Relaxed structures from a DFT study of interstitial C at the metastable form of the coincidence interface of Al-terminated θ-CuAl2(001) with Ta-terminated WC-type TaN(0001)

They can include metastable forms and reference structures, such as a clean host or a free molecule. Learned potentials proposed many of the starting structures, and made any amorphous part.

A periodic cell (Al62CCu31N45Ta60), relaxed in r2SCAN with the first 48 atoms held:
199
Lattice="6.0007 6.0007 0 -12.0015 6.0007 0 -0.606 -0.1212 23.9864" pbc="T T T"
Cu -1.66 2.664 0.039
Cu 0.031 4.351 0.043
Al -8.391 5.079 0.221
Al -3.814 6.517 0.208
Al -0.982 6.486 0.233
Al 1.763 6.913 0.218
Al -7.09 9.76 0.18
Al -3.794 3.675 0.252
Al -6.525 7.131 0.318
Al -4.448 9.22 0.32
Al 0.665 2.027 0.424
Al 2.387 4.179 0.419
Al 4.504 6.298 0.414
Al -0.2 8.895 1.339
N -9.244 5.205 20.308
N -4.458 6.418 20.344
N -7.236 7.208 20.335
N -5.248 9.198 20.336
N -0.849 2.811 20.407
N -3.647 3.6 20.357
N -6.449 4.395 20.377
N 1.171 4.793 20.398
N -1.64 5.608 20.356
N -12.043 5.995 20.354
N 3.167 6.791 20.399
N 0.359 7.603 20.383
N -10.034 8.004 20.353
N -2.434 8.411 20.378
N -8.046 10.007 20.364
Ta -4.007 1.992 21.831
Ta -2.058 4.021 21.84
Ta -4.83 4.807 21.794
Ta -7.667 5.622 21.779
Ta -0.032 5.969 21.827
Ta -10.415 6.375 21.762
Ta -2.847 6.792 21.793
Ta -8.406 8.381 21.798
Ta -3.663 9.628 21.781
Ta -6.42 10.367 21.802
Ta -1.217 1.165 21.878
Ta 0.796 3.179 21.876
Ta 2.786 5.175 21.927
Ta -5.641 7.603 21.858
Ta -0.816 8.777 21.917
Cu -6.507 4.689 23.848
Cu -2.725 8.471 23.845
Cu -11.469 5.581 23.948
Cu -9.609 7.434 23.943
Cu -5.794 10.913 1.934
Cu -2.836 2.018 1.955
Cu -5.297 5.348 2.033
Cu 0.64 5.54 1.977
Cu -8.26 8.479 1.952
Cu -2.618 8.048 2.05
Al -1.312 3.989 2.442
Al -9.695 6.359 2.519
Al -0.563 1.202 3.001
Al 1.46 3.248 3.024
Al -7.729 4.412 3.191
Al -6.507 7.269 3.24
Al -4.549 9.208 3.236
Al -4.547 3.231 3.349
Al -3.225 5.982 3.313
Al -7.678 10.358 3.324
Al 2.49 6.207 3.391
Al -0.514 7.299 3.389
Cu -2.475 2.317 4.309
Cu 0.402 5.214 4.332
Cu -8.627 8.16 4.302
Cu -5.503 11.285 4.287
Cu -5.559 5.269 4.36
Cu -2.56 8.271 4.421
Al -6.548 3.238 5.538
Al -0.444 3.2 5.521
Al 4.431 6.236 5.537
Al -10.635 7.266 5.524
Al -4.591 7.311 5.488
Al -6.59 9.186 5.466
Al -3.43 4.341 5.6
Al 2.446 4.258 5.572
Al -7.654 6.159 5.564
Al 1.398 7.354 5.63
Al -3.51 10.306 5.594
Al -1.633 6.278 5.69
Cu -2.468 2.274 6.688
Cu -5.499 5.284 6.692
Cu 0.44 5.272 6.73
Cu -8.646 8.202 6.727
Cu -5.597 11.265 6.714
Cu -2.625 8.335 6.931
Al -5.016 8.965 7.597
Al -7.735 10.31 7.803
Al -4.479 3.282 7.886
Al -7.374 4.28 7.918
Al -1.587 4.346 7.942
Al -0.491 7.473 7.856
Al -3.53 6.344 8.032
Al 2.439 6.304 8.03
Al -6.759 7.074 8.012
Al -0.444 1.197 8.116
Al 1.38 3.348 8.149
Al -9.583 6.213 8.064
Cu -2.469 2.321 9.025
Cu -5.435 5.225 9.059
Cu 0.234 5.563 9.083
Cu -3.356 9.754 9.061
Cu -5.625 10.884 9.08
Cu -8.546 8.339 9.16
Al -3.875 3.503 10.617
Al -1.556 5.51 10.712
Al -7.839 10.153 10.727
Al -0.795 2.682 10.765
Al -6.72 4.349 10.804
Al -4.391 6.458 10.768
Al 3.194 6.796 10.844
Al -7.143 7.088 10.763
Al 0.315 7.475 10.778
Al -10.22 7.879 10.81
Al -2.437 8.362 10.841
Al -5.174 9.192 10.829
Al 1.373 4.616 10.859
Al -9.407 5.304 10.887
Cu -0.13 0.153 11.004
C -3.22 5.042 11.628
Ta -4.059 1.938 13.089
Ta 0.756 3.191 13.112
Ta -2.028 3.984 13.118
Ta -4.822 4.802 13.12
Ta 2.784 5.185 13.104
Ta -7.632 5.599 13.084
Ta -0.011 5.97 13.131
Ta -10.433 6.402 13.149
Ta -2.831 6.765 13.111
Ta -5.639 7.605 13.069
Ta -8.439 8.409 13.087
Ta -0.835 8.788 13.105
Ta -6.42 10.398 13.128
Ta -1.245 1.202 13.161
Ta -3.619 9.586 13.15
N -0.838 2.792 14.604
N -3.647 3.601 14.568
N -6.451 4.392 14.573
N 1.169 4.789 14.591
N -9.241 5.205 14.582
N -1.645 5.588 14.583
N -12.046 6.001 14.593
N -4.44 6.399 14.569
N 3.15 6.795 14.595
N -7.245 7.211 14.557
N 0.35 7.59 14.589
N -10.038 8.013 14.581
N -2.43 8.392 14.578
N -5.24 9.202 14.578
N -8.037 10 14.575
Ta -1.24 1.194 16.037
Ta -4.041 1.993 16.023
Ta 0.764 3.196 16.032
Ta -2.039 3.99 16.026
Ta -4.842 4.792 16.014
Ta 2.762 5.195 16.031
Ta -7.637 5.599 16.005
Ta -0.037 5.991 16.028
Ta -10.438 6.4 16.019
Ta -2.836 6.794 16.017
Ta -5.637 7.596 16.004
Ta -8.435 8.399 16.008
Ta -0.836 8.792 16.02
Ta -3.635 9.596 16.014
Ta -6.438 10.397 16.018
N -0.841 2.8 17.489
N -3.642 3.595 17.474
N -6.441 4.395 17.466
N 1.161 4.799 17.49
N -9.238 5.2 17.457
N -1.64 5.598 17.476
N -12.046 6.003 17.474
N -4.442 6.4 17.462
N 3.158 6.799 17.49
N -7.239 7.201 17.456
N 0.36 7.598 17.482
N -10.042 8.007 17.47
N -2.436 8.398 17.47
N -5.241 9.198 17.46
N -8.044 10.003 17.472
Ta -1.24 1.199 18.949
Ta -4.039 1.994 18.937
Ta 0.761 3.199 18.947
Ta -2.038 3.997 18.934
Ta -4.84 4.796 18.918
Ta 2.762 5.198 18.949
Ta -7.636 5.596 18.903
Ta -0.035 5.998 18.938
Ta -10.44 6.401 18.905
Ta -2.837 6.798 18.919
Ta -5.638 7.598 18.911
Ta -8.438 8.4 18.913
Ta -0.836 8.797 18.941
Ta -3.635 9.596 18.906
Ta -6.44 10.399 18.916

A periodic cell (Al62CCu31N45Ta60), relaxed in r2SCAN with the first 48 atoms held:
199
Lattice="6.0007 6.0007 0 -12.0015 6.0007 0 -0.606 -0.1212 23.9864" pbc="T T T"
Cu -1.66 2.664 0.039
Cu 0.031 4.351 0.043
Al -8.391 5.079 0.221
Al -3.814 6.517 0.208
Al -0.982 6.486 0.233
Al 1.763 6.913 0.218
Al -7.09 9.76 0.18
Al -3.794 3.675 0.252
Al -6.525 7.131 0.318
Al -4.448 9.22 0.32
Al 0.665 2.027 0.424
Al 2.387 4.179 0.419
Al 4.504 6.298 0.414
Al -0.2 8.895 1.339
N -9.244 5.205 20.308
N -4.458 6.418 20.344
N -7.236 7.208 20.335
N -5.248 9.198 20.336
N -0.849 2.811 20.407
N -3.647 3.6 20.357
N -6.449 4.395 20.377
N 1.171 4.793 20.398
N -1.64 5.608 20.356
N -12.043 5.995 20.354
N 3.167 6.791 20.399
N 0.359 7.603 20.383
N -10.034 8.004 20.353
N -2.434 8.411 20.378
N -8.046 10.007 20.364
Ta -4.007 1.992 21.831
Ta -2.058 4.021 21.84
Ta -4.83 4.807 21.794
Ta -7.667 5.622 21.779
Ta -0.032 5.969 21.827
Ta -10.415 6.375 21.762
Ta -2.847 6.792 21.793
Ta -8.406 8.381 21.798
Ta -3.663 9.628 21.781
Ta -6.42 10.367 21.802
Ta -1.217 1.165 21.878
Ta 0.796 3.179 21.876
Ta 2.786 5.175 21.927
Ta -5.641 7.603 21.858
Ta -0.816 8.777 21.917
Cu -6.507 4.689 23.848
Cu -2.725 8.471 23.845
Cu -11.469 5.581 23.948
Cu -9.609 7.434 23.943
Cu -8.268 8.468 1.949
Cu -5.803 10.913 1.94
Cu -2.842 2.001 1.966
Cu -5.307 5.334 2.041
Cu 0.619 5.538 1.974
Cu -2.63 8.046 2.057
Al -1.326 3.968 2.443
Al -9.707 6.339 2.539
Al -0.583 1.188 3.021
Al 1.444 3.234 3.012
Al -7.755 4.38 3.202
Al -4.582 9.18 3.238
Al -3.244 5.958 3.322
Al -6.539 7.239 3.25
Al -7.697 10.335 3.325
Al -4.568 3.211 3.359
Al 2.458 6.172 3.398
Al -0.538 7.292 3.393
Cu -2.535 2.262 4.335
Cu 0.346 5.171 4.322
Cu -8.664 8.129 4.291
Cu -5.542 11.242 4.303
Cu -5.595 5.235 4.371
Cu -2.592 8.24 4.434
Al -0.513 3.142 5.506
Al 4.379 6.173 5.538
Al -10.683 7.231 5.506
Al -4.628 7.272 5.486
Al -6.634 9.136 5.471
Al -6.596 3.211 5.579
Al 2.378 4.195 5.577
Al -3.476 4.287 5.63
Al -7.708 6.114 5.553
Al 1.329 7.295 5.635
Al -3.56 10.265 5.612
Al -1.677 6.229 5.678
Cu -2.546 2.177 6.715
Cu -5.556 5.246 6.708
Cu 0.36 5.199 6.727
Cu -8.712 8.138 6.726
Cu -5.652 11.228 6.73
Cu -2.669 8.297 6.952
Al -5.072 8.89 7.61
Al -7.805 10.248 7.787
Al -4.571 3.24 7.915
Al -0.556 7.377 7.887
Al -1.617 4.141 7.99
Al -3.458 6.214 7.969
Al -6.84 7.027 7.986
Al 1.283 3.223 8.125
Al -7.291 4.122 8.095
Al -9.648 6.176 8.068
Al 2.31 6.185 8.053
Al -0.58 1.118 8.228
Cu -3.429 9.79 9.009
Cu -2.691 2.181 9.063
Cu -5.39 5.328 9.068
Cu 0.13 5.413 9.095
Cu -5.737 10.812 9.08
Cu -8.601 8.291 9.166
Al -3.624 3.782 10.606
Al 0.594 7.401 10.587
Al -7.127 7.062 10.745
Al -7.811 10.061 10.718
Al -0.908 2.847 10.751
Al -6.593 4.345 10.825
Al 1.418 4.586 10.838
Al -1.597 5.669 10.807
Al -4.382 6.526 10.821
Al 3.378 6.652 10.843
Al -10.295 7.882 10.812
Al -2.463 8.412 10.825
Al -5.149 9.199 10.841
Al -9.38 5.322 10.87
Cu -0.109 0.153 10.991
C -5.179 3.096 11.6
Ta -4.034 1.99 13.103
Ta 0.77 3.195 13.108
Ta -1.997 4.006 13.079
Ta -4.837 4.77 13.109
Ta 2.787 5.198 13.107
Ta -7.644 5.61 13.076
Ta -0.009 5.964 13.111
Ta -10.432 6.405 13.149
Ta -2.821 6.799 13.117
Ta -5.628 7.59 13.081
Ta -8.434 8.411 13.081
Ta -0.814 8.795 13.11
Ta -3.616 9.598 13.148
Ta -6.414 10.397 13.121
Ta -1.231 1.214 13.159
N -0.84 2.817 14.596
N -3.644 3.599 14.563
N -6.439 4.397 14.567
N 1.177 4.799 14.586
N -9.237 5.21 14.587
N -1.63 5.609 14.579
N -12.042 6.006 14.591
N -4.434 6.407 14.568
N 3.175 6.793 14.594
N -7.241 7.213 14.556
N 0.375 7.603 14.575
N -10.034 8.017 14.578
N -2.435 8.393 14.581
N -5.235 9.207 14.574
N -8.034 10.003 14.571
Ta -1.233 1.202 16.034
Ta -4.03 1.997 16.022
Ta 0.767 3.205 16.029
Ta -2.033 4.001 16.018
Ta -4.832 4.8 16.009
Ta 2.77 5.199 16.029
Ta -7.632 5.601 16.004
Ta -0.029 5.999 16.022
Ta -10.434 6.404 16.019
Ta -2.831 6.796 16.015
Ta -5.634 7.6 16.003
Ta -8.433 8.402 16.006
Ta -0.831 8.796 16.019
Ta -3.632 9.6 16.014
Ta -6.434 10.401 16.015
N -0.838 2.806 17.487
N -3.637 3.6 17.471
N -6.437 4.398 17.464
N 1.165 4.803 17.487
N -9.235 5.202 17.456
N -1.634 5.601 17.474
N -12.043 6.005 17.472
N -4.438 6.402 17.462
N 3.163 6.802 17.488
N -7.236 7.204 17.455
N 0.365 7.602 17.477
N -10.039 8.01 17.468
N -2.432 8.401 17.469
N -5.238 9.201 17.46
N -8.041 10.006 17.47
Ta -1.237 1.202 18.948
Ta -4.037 1.997 18.936
Ta 0.763 3.201 18.945
Ta -2.036 3.999 18.931
Ta -4.838 4.797 18.917
Ta 2.764 5.2 18.948
Ta -7.634 5.597 18.902
Ta -0.033 6 18.936
Ta -10.439 6.403 18.904
Ta -2.834 6.8 18.918
Ta -5.637 7.599 18.91
Ta -8.437 8.402 18.912
Ta -0.834 8.799 18.94
Ta -3.634 9.598 18.905
Ta -6.439 10.401 18.915

A periodic cell (Al62CCu31N45Ta60), relaxed in r2SCAN with the first 48 atoms held:
199
Lattice="6.0007 6.0007 0 -12.0015 6.0007 0 -0.606 -0.1212 23.9864" pbc="T T T"
Cu -1.66 2.664 0.039
Cu 0.031 4.351 0.043
Al -8.391 5.079 0.221
Al -3.814 6.517 0.208
Al -0.982 6.486 0.233
Al 1.763 6.913 0.218
Al -7.09 9.76 0.18
Al -3.794 3.675 0.252
Al -6.525 7.131 0.318
Al -4.448 9.22 0.32
Al 0.665 2.027 0.424
Al 2.387 4.179 0.419
Al 4.504 6.298 0.414
Al -0.2 8.895 1.339
N -9.244 5.205 20.308
N -4.458 6.418 20.344
N -7.236 7.208 20.335
N -5.248 9.198 20.336
N -0.849 2.811 20.407
N -3.647 3.6 20.357
N -6.449 4.395 20.377
N 1.171 4.793 20.398
N -1.64 5.608 20.356
N -12.043 5.995 20.354
N 3.167 6.791 20.399
N 0.359 7.603 20.383
N -10.034 8.004 20.353
N -2.434 8.411 20.378
N -8.046 10.007 20.364
Ta -4.007 1.992 21.831
Ta -2.058 4.021 21.84
Ta -4.83 4.807 21.794
Ta -7.667 5.622 21.779
Ta -0.032 5.969 21.827
Ta -10.415 6.375 21.762
Ta -2.847 6.792 21.793
Ta -8.406 8.381 21.798
Ta -3.663 9.628 21.781
Ta -6.42 10.367 21.802
Ta -1.217 1.165 21.878
Ta 0.796 3.179 21.876
Ta 2.786 5.175 21.927
Ta -5.641 7.603 21.858
Ta -0.816 8.777 21.917
Cu -6.507 4.689 23.848
Cu -2.725 8.471 23.845
Cu -11.469 5.581 23.948
Cu -9.609 7.434 23.943
Cu -8.297 8.508 1.941
Cu -5.823 10.947 1.928
Cu -2.866 2.045 1.97
Cu -5.337 5.377 2.038
Cu 0.6 5.573 1.978
Cu -2.655 8.083 2.062
Al -1.362 4.023 2.44
Al -9.731 6.381 2.522
Al -0.618 1.245 3.004
Al 1.392 3.289 3.011
Al -7.759 4.417 3.188
Al -6.55 7.301 3.227
Al -4.596 9.237 3.237
Al 4.259 4.414 3.287
Al -3.269 6 3.333
Al -4.595 3.265 3.368
Al 2.42 6.253 3.419
Al -0.563 7.343 3.411
Cu -2.545 2.35 4.346
Cu 0.313 5.242 4.333
Cu -8.695 8.205 4.263
Cu -5.569 11.316 4.274
Cu -5.627 5.298 4.367
Cu -2.614 8.299 4.443
Al -6.654 9.228 5.427
Al -7.746 6.198 5.518
Al 4.368 6.286 5.542
Al -10.715 7.313 5.488
Al -4.66 7.337 5.487
Al -0.531 3.243 5.56
Al -6.613 3.281 5.583
Al 2.359 4.324 5.561
Al -3.539 4.37 5.649
Al -3.581 10.342 5.592
Al -1.716 6.3 5.713
Al 1.323 7.39 5.654
Cu -2.577 2.312 6.731
Cu -5.596 5.336 6.711
Cu 0.345 5.319 6.745
Cu -8.748 8.279 6.655
Cu -5.659 11.324 6.704
Cu -2.686 8.363 6.946
Al -5.094 9.026 7.558
Al -7.764 10.385 7.761
Al -6.901 7.195 7.881
Al -0.538 7.499 7.898
Al -4.599 3.397 8.04
Al -7.426 4.315 8.003
Al -1.677 4.37 7.988
Al -9.661 6.265 8.019
Al -3.589 6.368 8.043
Al 1.251 3.361 8.095
Al 2.33 6.296 8.052
Al -0.526 1.216 8.214
Cu -2.607 2.317 9.048
Cu -3.415 9.649 9.037
Cu -5.614 5.516 9.07
Cu 0.151 5.553 9.139
Cu -8.624 8.47 9.062
Cu -5.622 10.927 9.104
Al -7.087 7.082 10.633
Al -10.273 7.872 10.703
Al -7.803 10.173 10.68
Al -0.882 2.829 10.786
Al -3.651 3.571 10.844
Al -6.4 4.236 10.843
Al 1.433 4.563 10.816
Al -9.55 5.146 10.834
Al -1.644 5.566 10.804
Al 0.403 7.492 10.751
Al -5.204 9.096 10.8
Al -4.354 6.397 10.851
Al 3.199 6.783 10.87
Al -2.393 8.378 10.851
Cu -0.203 0.244 10.97
C -8.81 6.788 11.605
Ta -4.03 1.967 13.115
Ta 0.762 3.19 13.095
Ta -2.024 3.979 13.111
Ta -4.816 4.771 13.125
Ta 2.802 5.168 13.096
Ta -7.625 5.58 13.092
Ta -0.014 5.972 13.125
Ta -10.407 6.393 13.145
Ta -2.804 6.772 13.113
Ta -5.588 7.577 13.081
Ta -8.43 8.37 13.087
Ta -0.816 8.772 13.107
Ta -3.617 9.56 13.14
Ta -6.401 10.388 13.107
Ta -1.222 1.191 13.165
N -7.241 7.197 14.548
N -0.837 2.803 14.598
N -3.632 3.584 14.587
N -6.429 4.382 14.573
N 1.18 4.786 14.581
N -9.229 5.2 14.58
N -1.623 5.592 14.584
N -12.034 5.998 14.587
N -4.429 6.394 14.58
N 3.164 6.791 14.59
N 0.364 7.579 14.586
N -10.025 8.003 14.575
N -2.418 8.382 14.585
N -5.234 9.197 14.58
N -8.019 10.002 14.572
Ta -1.233 1.195 16.034
Ta -4.031 1.987 16.027
Ta 0.772 3.195 16.026
Ta -2.029 3.99 16.028
Ta -4.827 4.787 16.017
Ta 2.772 5.192 16.024
Ta -7.625 5.59 16.004
Ta -0.026 5.986 16.026
Ta -10.432 6.395 16.019
Ta -2.827 6.788 16.021
Ta -5.629 7.591 16.005
Ta -8.427 8.398 16.006
Ta -0.826 8.786 16.023
Ta -3.626 9.589 16.015
Ta -6.428 10.394 16.012
N -0.835 2.798 17.488
N -3.635 3.593 17.478
N -6.434 4.392 17.467
N 1.168 4.795 17.486
N -9.232 5.196 17.454
N -1.632 5.595 17.478
N -12.04 5.999 17.47
N -4.436 6.396 17.466
N 3.165 6.795 17.489
N -7.233 7.198 17.453
N 0.366 7.595 17.483
N -10.036 8.004 17.465
N -2.429 8.395 17.471
N -5.236 9.195 17.459
N -8.037 10.001 17.468
Ta -1.236 1.198 18.948
Ta -4.035 1.992 18.939
Ta 0.764 3.197 18.945
Ta -2.034 3.995 18.934
Ta -4.836 4.794 18.92
Ta 2.766 5.196 18.948
Ta -7.633 5.594 18.903
Ta -0.031 5.996 18.938
Ta -10.437 6.4 18.904
Ta -2.833 6.797 18.92
Ta -5.635 7.597 18.911
Ta -8.435 8.399 18.911
Ta -0.833 8.795 18.942
Ta -3.632 9.595 18.905
Ta -6.437 10.398 18.914

A periodic cell (Al62Cu31N45Ta60), relaxed in r2SCAN with the first 48 atoms held:
198
Lattice="6.0007 6.0007 0 -12.0015 6.0007 0 -0.606 -0.1212 23.9864" pbc="T T T"
Cu -1.66 2.664 0.039
Cu 0.031 4.351 0.043
Al -8.391 5.079 0.221
Al -3.814 6.517 0.208
Al -0.982 6.486 0.233
Al 1.763 6.913 0.218
Al -7.09 9.76 0.18
Al -3.794 3.675 0.252
Al -6.525 7.131 0.318
Al -4.448 9.22 0.32
Al 0.665 2.027 0.424
Al 2.387 4.179 0.419
Al 4.504 6.298 0.414
Al -0.2 8.895 1.339
N -9.244 5.205 20.308
N -4.458 6.418 20.344
N -7.236 7.208 20.335
N -5.248 9.198 20.336
N -0.849 2.811 20.407
N -3.647 3.6 20.357
N -6.449 4.395 20.377
N 1.171 4.793 20.398
N -1.64 5.608 20.356
N -12.043 5.995 20.354
N 3.167 6.791 20.399
N 0.359 7.603 20.383
N -10.034 8.004 20.353
N -2.434 8.411 20.378
N -8.046 10.007 20.364
Ta -4.007 1.992 21.831
Ta -2.058 4.021 21.84
Ta -4.83 4.807 21.794
Ta -7.667 5.622 21.779
Ta -0.032 5.969 21.827
Ta -10.415 6.375 21.762
Ta -2.847 6.792 21.793
Ta -8.406 8.381 21.798
Ta -3.663 9.628 21.781
Ta -6.42 10.367 21.802
Ta -1.217 1.165 21.878
Ta 0.796 3.179 21.876
Ta 2.786 5.175 21.927
Ta -5.641 7.603 21.858
Ta -0.816 8.777 21.917
Cu -6.507 4.689 23.848
Cu -2.725 8.471 23.845
Cu -11.469 5.581 23.948
Cu -9.609 7.434 23.943
Cu -5.787 10.899 1.935
Cu -2.831 2.006 1.964
Cu -5.292 5.331 2.046
Cu 0.644 5.532 1.982
Cu -8.249 8.462 1.956
Cu -2.605 8.037 2.062
Al -1.307 3.974 2.454
Al -9.687 6.339 2.542
Al -0.56 1.181 3.007
Al 1.47 3.232 3.028
Al -7.714 4.389 3.216
Al -4.543 9.185 3.244
Al -3.225 5.967 3.333
Al -6.5 7.246 3.257
Al -7.664 10.331 3.336
Al -4.544 3.218 3.361
Al 2.499 6.179 3.397
Al -0.506 7.29 3.4
Cu -2.478 2.285 4.325
Cu 0.405 5.187 4.342
Cu -8.616 8.132 4.309
Cu -5.493 11.261 4.29
Cu -5.551 5.247 4.391
Cu -2.553 8.247 4.448
Al -0.438 3.161 5.528
Al 4.44 6.199 5.542
Al -10.618 7.236 5.53
Al -4.584 7.282 5.519
Al -6.578 9.161 5.477
Al -6.541 3.217 5.58
Al 2.446 4.222 5.588
Al -3.424 4.306 5.629
Al -7.637 6.124 5.603
Al 1.394 7.312 5.639
Al -3.51 10.276 5.608
Al -1.629 6.242 5.698
Cu -2.474 2.217 6.703
Cu -5.48 5.251 6.744
Cu -8.632 8.167 6.737
Cu -5.588 11.238 6.723
Cu 0.435 5.23 6.752
Cu -2.616 8.311 6.971
Al -5.017 8.938 7.623
Al -7.723 10.274 7.807
Al -4.477 3.215 7.912
Al -0.484 7.42 7.864
Al -7.284 4.198 8.037
Al -1.559 4.24 7.975
Al -9.534 6.145 8.031
Al -3.459 6.272 8.027
Al -0.431 1.184 8.139
Al 2.393 6.226 8.065
Al -6.725 7.025 8.058
Al 1.377 3.308 8.155
Cu -2.513 2.226 9.032
Cu -5.297 5.161 9.14
Cu 0.167 5.524 9.134
Cu -3.345 9.73 9.074
Cu -5.615 10.883 9.095
Cu -8.545 8.299 9.169
Al -7.823 10.135 10.715
Al -0.882 2.825 10.783
Al -3.704 3.586 10.75
Al -6.674 4.349 10.85
Al -1.647 5.559 10.802
Al -4.383 6.478 10.844
Al -7.141 7.083 10.78
Al 0.369 7.504 10.761
Al -10.273 7.89 10.797
Al -5.158 9.178 10.823
Al 1.388 4.61 10.865
Al -9.399 5.324 10.868
Al 3.198 6.761 10.866
Al -2.405 8.335 10.859
Cu -0.167 0.203 10.98
Ta -4.048 1.984 13.091
Ta 0.758 3.192 13.107
Ta -2.044 3.991 13.085
Ta -4.84 4.786 13.105
Ta 2.783 5.191 13.106
Ta -7.643 5.602 13.088
Ta -0.027 5.977 13.128
Ta -10.434 6.405 13.138
Ta -2.825 6.782 13.116
Ta -5.631 7.599 13.082
Ta -8.436 8.41 13.075
Ta -0.827 8.78 13.101
Ta -3.62 9.596 13.142
Ta -6.416 10.399 13.111
Ta -1.242 1.206 13.158
N -0.85 2.812 14.591
N -3.651 3.599 14.569
N -6.446 4.399 14.565
N 1.167 4.796 14.583
N -9.243 5.207 14.582
N -1.638 5.599 14.578
N -12.049 6.007 14.585
N -4.444 6.402 14.568
N 3.151 6.801 14.589
N -7.245 7.214 14.554
N 0.355 7.59 14.58
N -10.039 8.016 14.574
N -2.433 8.393 14.577
N -5.237 9.207 14.572
N -8.036 10.002 14.567
Ta -1.242 1.201 16.031
Ta -4.041 1.996 16.019
Ta 0.761 3.202 16.025
Ta -2.041 3.998 16.018
Ta -4.839 4.796 16.008
Ta 2.762 5.199 16.026
Ta -7.637 5.6 16.003
Ta -0.036 5.995 16.023
Ta -10.439 6.404 16.015
Ta -2.837 6.795 16.016
Ta -5.638 7.6 16.003
Ta -8.437 8.402 16.004
Ta -0.836 8.796 16.017
Ta -3.635 9.598 16.012
Ta -6.438 10.401 16.012
N -0.842 2.804 17.485
N -3.642 3.598 17.472
N -6.441 4.397 17.464
N 1.161 4.801 17.486
N -9.239 5.202 17.454
N -1.639 5.6 17.474
N -12.047 6.005 17.469
N -4.442 6.401 17.461
N 3.158 6.801 17.486
N -7.24 7.204 17.453
N 0.36 7.601 17.479
N -10.043 8.009 17.465
N -2.435 8.4 17.468
N -5.242 9.201 17.458
N -8.044 10.006 17.467
Ta -1.24 1.201 18.946
Ta -4.039 1.996 18.936
Ta 0.761 3.2 18.944
Ta -2.039 3.998 18.931
Ta -4.84 4.797 18.917
Ta 2.762 5.199 18.947
Ta -7.636 5.597 18.902
Ta -0.035 5.999 18.936
Ta -10.441 6.402 18.902
Ta -2.837 6.8 18.918
Ta -5.639 7.6 18.91
Ta -8.438 8.402 18.911
Ta -0.836 8.798 18.94
Ta -3.635 9.598 18.904
Ta -6.441 10.4 18.914
